Relaxed surfaces of KBa2AsO5 (I4/mcm)

Miller indices refer to the conventional cell with roughly a = 7.3 Å, c = 11.6 Å. A slab's termination, or an adsorbate's site, needn't be the most stable one. Unless it was free, the lattice is the bulk crystal's, which may come from another functional.

A (112) slab (6 As, 12 Ba, 6 K and 30 O atoms), relaxed in r2SCAN:
54
Lattice="7.7854 0 0 0 10.5134 0 0 0 27.4326" pbc="T T F"
Ba 5.453 0.6 8.285
O 7.72 2.59 8.279
K 0.91 5.142 8.325
O 6.562 9.061 9.027
O 1.305 7.747 9.285
Ba 4.038 7.368 9.364
O 6.624 6.409 9.451
O 3.704 0.198 9.734
O 3.219 5.175 9.824
As 7.464 7.837 9.764
As 7.455 2.589 9.934
O 5.782 2.474 10.211
Ba 3.142 2.749 10.372
O 0.416 1.275 10.707
O 0.371 3.913 10.722
O 7.565 8.097 11.446
Ba 1.905 9.891 11.525
K 5.724 5.098 11.741
Ba 1.642 5.871 11.92
K 5.73 10.508 11.887
O 4.137 7.846 11.975
O 3.197 3.947 12.979
O 3.097 1.287 13.059
Ba 0.417 2.439 13.329
O 5.55 2.558 13.577
O 0 0 13.716
O 0 5.257 13.716
As 3.913 7.9 13.659
As 3.873 2.614 13.774
O 2.236 7.955 13.856
Ba 7.369 8.074 14.104
O 4.688 9.226 14.373
O 4.589 6.566 14.453
K 2.055 0.005 15.546
O 3.648 2.667 15.458
Ba 6.143 4.642 15.512
K 2.061 5.416 15.692
Ba 5.88 0.622 15.908
O 0.22 2.417 15.987
O 7.414 6.6 16.71
O 7.369 9.239 16.725
Ba 4.643 7.764 17.061
O 2.003 8.039 17.221
As 0.331 7.925 17.499
O 4.567 5.338 17.608
As 0.321 2.677 17.669
O 4.081 10.315 17.699
O 1.162 4.105 17.982
O 6.48 2.767 18.148
Ba 3.747 3.146 18.069
O 1.223 1.453 18.406
K 6.876 5.371 19.107
Ba 2.332 9.914 19.147
O 0.066 7.923 19.154

A (112) slab (6 As, 12 Ba, 6 K and 30 O atoms), relaxed in r2SCAN with the first 18 atoms held:
54
Lattice="7.7854 0 0 0 10.5134 0 0 0 26.4521" pbc="T T F"
O 3.767 2.628 11.778
K 2.118 0 12.03
Ba 6.011 0.612 12.03
Ba 6.011 4.644 12.03
K 2.118 5.257 12.03
O 0.47 2.628 12.282
O 7.357 6.556 13.262
O 7.357 9.214 13.262
Ba 4.65 7.885 13.517
O 2.012 7.885 13.694
O 4.236 0 13.968
As 0.343 2.628 13.968
O 4.236 5.257 13.968
As 0.343 7.885 13.968
O 6.46 2.628 14.243
Ba 3.823 2.628 14.42
O 1.115 1.299 14.675
O 1.115 3.958 14.675
O 0.187 7.885 8.041
Ba 1.616 5.989 8.258
O 3.955 7.885 8.307
Ba 1.616 9.781 8.258
K 5.547 5.389 8.427
K 5.547 10.381 8.427
O 3.112 1.272 9.397
O 3.112 3.985 9.397
O 5.552 2.628 9.697
Ba 0.531 2.628 9.809
O 7.77 0.065 9.854
O 7.77 5.191 9.854
As 3.921 7.885 10.007
As 3.886 2.628 10.069
O 2.271 7.885 10.386
O 4.739 6.549 10.642
Ba 7.375 7.885 10.579
O 4.739 9.221 10.642
O 0.181 7.885 15.642
Ba 2.501 5.899 16.041
O 4.548 7.885 15.985
Ba 2.501 9.871 16.041
K 6.308 0.077 16.119
K 6.308 5.179 16.119
O 3.81 1.329 16.904
O 3.81 3.928 16.904
O 6.2 2.628 17.393
O 0.761 0.11 17.723
Ba 0.941 2.628 17.737
O 0.761 5.147 17.723
As 4.625 7.885 17.731
As 4.546 2.628 17.758
O 2.94 7.885 18.043
O 5.509 6.546 18.21
O 5.509 9.224 18.21
Ba 0.141 7.885 18.364

A (112) slab (6 As, 12 Ba, 6 K and 30 O atoms), relaxed in r2SCAN with the first 18 atoms held:
54
Lattice="7.7854 0 0 0 10.5134 0 0 0 26.4521" pbc="T T F"
O 3.767 2.628 11.778
K 2.118 0 12.03
Ba 6.011 0.612 12.03
Ba 6.011 4.644 12.03
K 2.118 5.257 12.03
O 0.47 2.628 12.282
O 7.357 6.556 13.262
O 7.357 9.214 13.262
Ba 4.65 7.885 13.517
O 2.012 7.885 13.694
O 4.236 0 13.968
As 0.343 2.628 13.968
O 4.236 5.257 13.968
As 0.343 7.885 13.968
O 6.46 2.628 14.243
Ba 3.823 2.628 14.42
O 1.115 1.299 14.675
O 1.115 3.958 14.675
O 0.184 7.885 8.045
Ba 1.612 5.988 8.261
O 3.953 7.885 8.31
Ba 1.612 9.782 8.261
K 5.545 5.39 8.425
K 5.545 10.38 8.425
O 3.11 1.271 9.399
O 3.11 3.985 9.399
O 5.551 2.628 9.698
Ba 0.529 2.628 9.806
O 7.767 0.066 9.86
O 7.767 5.19 9.86
As 3.919 7.885 10.009
As 3.885 2.628 10.069
O 2.27 7.885 10.389
O 4.737 6.549 10.645
Ba 7.374 7.885 10.583
O 4.737 9.221 10.645
O 0.178 7.885 15.638
Ba 2.507 5.904 16.046
O 4.556 7.885 15.988
Ba 2.507 9.866 16.046
K 6.311 0.052 16.11
K 6.311 5.205 16.11
O 3.816 1.333 16.908
O 3.816 3.923 16.908
O 6.218 2.628 17.383
O 0.77 0.026 17.674
Ba 0.961 2.628 17.703
O 0.77 5.231 17.674
As 4.626 7.885 17.738
As 4.564 2.628 17.762
O 2.941 7.885 18.039
O 5.5 6.541 18.217
O 5.5 9.229 18.217
Ba 0.146 7.885 18.383

A (101) slab (8 As, 16 Ba, 8 K and 40 O atoms), relaxed in r2SCAN with the first 30 atoms held:
72
Lattice="7.7854 0 0 -0.6869 13.0642 0 0 0 28.2818" pbc="T T F"
Ba 4.65 4.312 12.217
Ba 0.414 10.844 12.217
O 2.012 4.207 12.36
O 5.562 10.739 12.36
K 6.354 0.778 12.581
As 0.343 4.044 12.581
K 2.118 7.31 12.581
As 3.893 10.576 12.581
O 7.357 5.533 12.802
O 3.121 12.065 12.802
Ba 2.461 1.271 12.944
Ba 6.011 7.803 12.944
O 0.217 3.043 13.938
O 3.767 9.575 13.938
O 4.236 6.159 14.141
O 0 12.691 14.141
O 4.706 2.743 14.344
O 0.47 9.275 14.344
Ba 2.461 4.515 15.338
Ba 6.011 11.047 15.338
O 5.351 0.253 15.48
O 1.115 6.785 15.48
As 4.58 1.742 15.701
K 6.354 5.008 15.701
As 0.343 8.274 15.701
K 2.118 11.54 15.701
O 2.911 1.579 15.922
O 6.46 8.111 15.922
Ba 0.273 1.474 16.065
Ba 3.823 8.006 16.065
O 3.556 10.872 8.312
O 4.465 7.574 8.416
O 0.695 1.245 8.513
Ba 2.141 9.223 8.674
O 4.776 4.83 9.1
Ba 5.992 2.492 9.181
O 0.338 11.482 9.168
K 5.741 9.956 9.298
As 4.024 6.328 9.439
O 2.329 6.157 9.524
As -0.291 13.012 9.543
K 2.183 3.23 9.629
Ba 3.121 12.57 9.844
O 5.821 12.971 9.842
Ba -0.328 6.384 9.881
O 4.267 2.033 10.823
O 1.191 0.295 11.023
O 4.665 6.686 10.989
O -0.108 8.361 10.965
O 7.41 3.418 11.174
O 3.08 9.898 11.26
O 1.156 8.952 17.022
O 5.299 2.367 17.108
O 3.732 5.491 17.259
O 4.344 10.488 17.317
O -0.429 12.164 17.292
O 0.656 3.752 17.459
O 6.201 5.879 18.44
Ba 1.115 6.28 18.438
Ba 4.564 12.466 18.401
K 2.74 2.556 18.652
As 4.527 5.838 18.739
As 0.212 12.521 18.842
O 1.907 12.693 18.758
K 6.281 8.894 18.984
Ba 6.716 3.294 19.101
O 3.898 7.368 19.114
O 0.147 0.956 19.181
Ba 2.095 9.627 19.608
O 4.228 4.541 19.769
O -0.228 11.276 19.865
O 0.681 7.977 19.97

A (100) slab (6 As, 12 Ba, 6 K and 30 O atoms), relaxed in r2SCAN with the first 18 atoms held:
54
Lattice="7.4341 0 0 0 11.4857 0 0 0 27.8173" pbc="T T F"
Ba 1.425 0 12.483
Ba 6.009 5.743 12.483
O 6.494 1.826 12.969
O 0.94 3.917 12.969
O 0.94 7.569 12.969
O 6.494 9.66 12.969
O 3.717 0 13.909
As 0 2.871 13.909
K 3.717 2.871 13.909
O 3.717 5.743 13.909
As 0 8.614 13.909
K 3.717 8.614 13.909
O 0.94 1.826 14.849
O 6.494 3.917 14.849
O 6.494 7.569 14.849
O 0.94 9.66 14.849
Ba 6.009 0 15.334
Ba 1.425 5.743 15.334
Ba 6.169 0 8.369
Ba 1.265 5.743 8.369
O 4.845 1.992 9.233
O 2.589 3.751 9.233
O 2.589 7.735 9.233
O 4.845 9.493 9.233
As 3.717 2.871 10.153
As 3.717 8.614 10.153
O 7.242 0 10.302
O 0.193 5.743 10.302
K 0 2.871 10.507
K 0 8.614 10.507
O 2.887 1.786 11.158
O 4.547 3.957 11.158
O 4.547 7.529 11.158
O 2.887 9.7 11.158
Ba 4.945 0 11.683
Ba 2.489 5.743 11.683
Ba 2.489 0 16.134
Ba 4.945 5.743 16.134
O 4.547 1.786 16.66
O 2.887 3.957 16.66
O 2.887 7.529 16.66
O 4.547 9.7 16.66
K 0 2.871 17.31
K 0 8.614 17.31
O 0.193 0 17.515
O 7.242 5.743 17.515
As 3.717 2.871 17.664
As 3.717 8.614 17.664
O 2.589 1.992 18.585
O 4.845 3.751 18.585
O 4.845 7.735 18.585
O 2.589 9.493 18.585
Ba 1.265 0 19.448
Ba 6.169 5.743 19.448

A (111) slab (10 As, 20 Ba, 10 K and 50 O atoms), relaxed in r2SCAN with the first 40 atoms held:
90
Lattice="10.5134 0 0 -5.2567 12.6315 0 0 0 29.2967" pbc="T T F"
O 0 5.222 12.258
O 5.257 5.222 12.258
Ba 0.612 11.538 12.258
Ba 4.644 11.538 12.258
O 2.628 3.021 12.68
O 2.628 9.324 12.707
Ba 7.885 4.967 12.815
O 1.299 0.566 13.018
O 3.958 0.566 13.018
As 2.628 1.517 13.453
As 7.885 1.517 13.453
K 0 7.833 13.453
K 5.257 7.833 13.453
O 6.556 2.468 13.889
O 9.214 2.468 13.889
Ba -2.628 10.699 14.091
O 7.885 0.013 14.227
O 2.628 6.341 14.199
Ba 0.612 4.128 14.648
Ba 4.644 4.128 14.648
O 0 10.444 14.648
O 5.257 10.444 14.648
O 2.628 1.915 15.097
O -2.628 8.243 15.07
Ba 2.628 10.189 15.205
O -1.299 5.788 15.408
O 6.556 5.788 15.408
K 0 0.423 15.843
K 5.257 0.423 15.843
As -2.628 6.739 15.843
As 2.628 6.739 15.843
O 1.299 7.69 16.279
O 3.958 7.69 16.279
Ba 7.885 3.289 16.481
O 2.628 5.235 16.617
O -2.628 11.563 16.589
O 0 3.034 17.038
O 5.257 3.034 17.038
Ba -0.612 9.35 17.038
Ba 5.869 9.35 17.038
O 7.393 5.294 7.999
O 7.451 2.464 8.467
O -0.719 4.035 8.755
As 8.102 3.976 8.769
Ba 8.343 0.171 9.148
K 0.058 10.052 9.07
O -2.343 8.671 9.44
Ba 6.007 6.429 9.94
O -0.302 12.4 10.048
O -0.002 0.169 10.082
Ba -0.616 6.302 10.061
O 2.61 10.34 10.214
Ba -2.733 12.369 10.336
O 7.725 4.357 10.429
O 1.348 7.888 10.647
K 5.658 2.347 10.815
O 4.021 7.897 10.796
As 2.669 8.874 11.062
As -2.526 8.957 11.087
K -0.173 2.606 11.158
O -3.79 10.001 11.508
O -1.15 9.673 11.739
O 7.899 1.132 11.799
Ba 2.726 5.549 11.782
O -2.752 7.399 11.754
O 8.009 0.858 17.543
Ba 2.531 2.707 17.514
O -2.642 7.124 17.498
O 1.15 11.215 17.557
O 3.79 10.886 17.789
K 5.43 5.65 18.139
As 2.526 11.93 18.209
As -2.669 12.013 18.235
O 1.235 0.359 18.501
K -0.401 5.909 18.481
O 3.908 0.368 18.65
O 8.045 3.899 18.868
Ba 2.733 8.519 18.96
O -2.61 10.548 19.083
Ba 5.873 1.954 19.236
O 5.258 8.088 19.214
O 0.302 8.488 19.249
Ba -0.75 1.827 19.356
O 2.343 12.216 19.857
Ba -3.087 8.086 20.149
K -0.058 10.836 20.227
O 5.976 4.221 20.541
As 7.668 4.28 20.527
O -2.194 5.792 20.83
O 8.377 2.962 21.297

A (100) slab (18 As, 36 Ba, 18 K and 90 O atoms), relaxed in r2SCAN with the first 54 atoms held:
162
Lattice="13.6816 0 0 1.5634 18.7227 0 0 0 26.085" pbc="T T F"
Ba 10.887 4.317 11.617
Ba 3.576 5.044 11.617
Ba 6.848 10.558 11.617
Ba 13.218 11.285 11.617
Ba 2.809 16.799 11.617
Ba 9.179 17.526 11.617
O 10.64 1.339 12.103
O 7.863 1.781 12.103
O 13.705 3.323 12.103
O 0.758 6.038 12.103
O 6.601 7.58 12.103
O 3.823 8.022 12.103
O 9.666 9.564 12.103
O 10.4 12.279 12.103
O 2.561 13.821 12.103
O 13.466 14.263 12.103
O 5.626 15.805 12.103
O 6.361 18.52 12.103
O 0 0 13.042
K 2.411 1.56 13.042
As 9.251 1.56 13.042
O 4.821 3.12 13.042
As 0.391 4.681 13.042
K 7.232 4.681 13.042
O 9.642 6.241 13.042
As 5.212 7.801 13.042
K 12.053 7.801 13.042
O 0.782 9.361 13.042
K 3.192 10.922 13.042
As 10.033 10.922 13.042
O 5.603 12.482 13.042
As 1.173 14.042 13.042
K 8.013 14.042 13.042
O 10.424 15.602 13.042
As 5.994 17.162 13.042
K 12.834 17.162 13.042
O 8.884 0.203 13.982
O 9.619 2.918 13.982
O 1.779 4.46 13.982
O 12.684 4.902 13.982
O 4.845 6.444 13.982
O 5.579 9.158 13.982
O 11.422 10.701 13.982
O 8.644 11.142 13.982
O 14.487 12.685 13.982
O 1.54 15.399 13.982
O 7.382 16.942 13.982
O 4.605 17.383 13.982
Ba 6.066 1.197 14.468
Ba 12.436 1.924 14.468
Ba 2.027 7.438 14.468
Ba 8.397 8.165 14.468
Ba 11.669 13.678 14.468
Ba 4.358 14.406 14.468
O 2.327 0.124 7.639
O 5.886 5.193 7.639
O 11.967 6.362 7.638
O 1.847 11.434 7.637
O 7.929 12.605 7.639
O 11.49 17.676 7.637
Ba 3.405 4.411 7.733
Ba 10.238 4.419 7.733
Ba 6.2 10.662 7.733
Ba 13.048 10.65 7.733
Ba 2.161 16.903 7.733
Ba 9.009 16.892 7.734
O 1.02 2.467 8.597
O 7.489 3.041 8.597
O 10.662 8.706 8.597
O 3.449 9.282 8.596
O 6.624 14.949 8.597
O 13.091 15.523 8.596
As 2.197 1.286 8.857
As 6.893 4.599 8.857
As 11.839 7.525 8.856
As 2.854 10.84 8.856
As 7.8 13.767 8.857
As 12.496 17.081 8.856
O 3.661 2.145 9.045
O 8.276 5.583 9.044
O 13.304 8.382 9.042
O 4.237 11.824 9.044
O 9.265 14.625 9.043
O 13.88 18.064 9.045
K 9.264 1.206 9.387
O 11.235 3.228 9.443
K 13.755 4.836 9.386
O 2.725 5.808 9.443
K 5.225 7.448 9.387
O 7.196 9.469 9.443
K 9.715 11.077 9.386
O 12.368 12.048 9.443
K 1.185 13.689 9.385
O 3.157 15.71 9.443
K 5.677 17.318 9.387
O 8.328 18.29 9.443
O 1.835 0.417 10.287
O 5.953 4.625 10.287
O 11.478 6.656 10.286
O 1.913 10.865 10.285
O 7.439 12.898 10.287
O 11.554 17.107 10.285
Ba 12.918 1.314 10.596
Ba 5.707 1.886 10.596
Ba 8.879 7.556 10.596
Ba 1.668 8.126 10.594
Ba 4.839 13.797 10.594
Ba 11.311 14.367 10.594
Ba 3.935 4.356 15.49
Ba 10.405 4.926 15.489
Ba 13.577 10.595 15.489
Ba 6.366 11.168 15.488
Ba 9.538 16.836 15.489
Ba 2.326 17.408 15.49
O 3.692 1.617 15.803
O 7.805 5.825 15.8
O 13.331 7.856 15.8
O 3.767 12.064 15.799
O 9.293 14.098 15.801
O 13.408 18.308 15.801
O 6.916 0.433 16.643
O 12.087 3.014 16.642
O 2.878 6.673 16.642
O 8.048 9.253 16.642
O 12.519 12.914 16.643
O 4.008 15.495 16.643
K 9.567 1.405 16.699
K 14.061 5.031 16.699
K 5.529 7.647 16.699
K 10.022 11.274 16.699
K 1.489 13.887 16.701
K 5.982 17.512 16.698
O 1.363 0.661 17.038
O 5.98 4.097 17.044
O 11.007 6.898 17.043
O 1.941 10.336 17.041
O 6.966 13.142 17.04
O 11.583 16.58 17.042
As 2.748 1.641 17.231
As 7.444 4.956 17.23
As 12.391 7.881 17.23
As 3.405 11.196 17.229
As 8.351 14.123 17.23
As 13.046 17.439 17.231
O 2.154 3.2 17.492
O 8.622 3.775 17.49
O 11.795 9.439 17.491
O 4.583 10.015 17.49
O 7.757 15.682 17.49
O 14.224 16.258 17.49
O 3.751 1.043 18.449
Ba 6.233 1.828 18.351
Ba 13.082 1.82 18.351
O 7.315 6.119 18.447
O 13.398 7.286 18.447
Ba 2.196 8.07 18.351
Ba 9.045 8.062 18.352
O 3.274 12.358 18.446
O 9.356 13.526 18.448
Ba 5.004 14.302 18.352
Ba 11.836 14.312 18.35
O 12.916 18.601 18.448
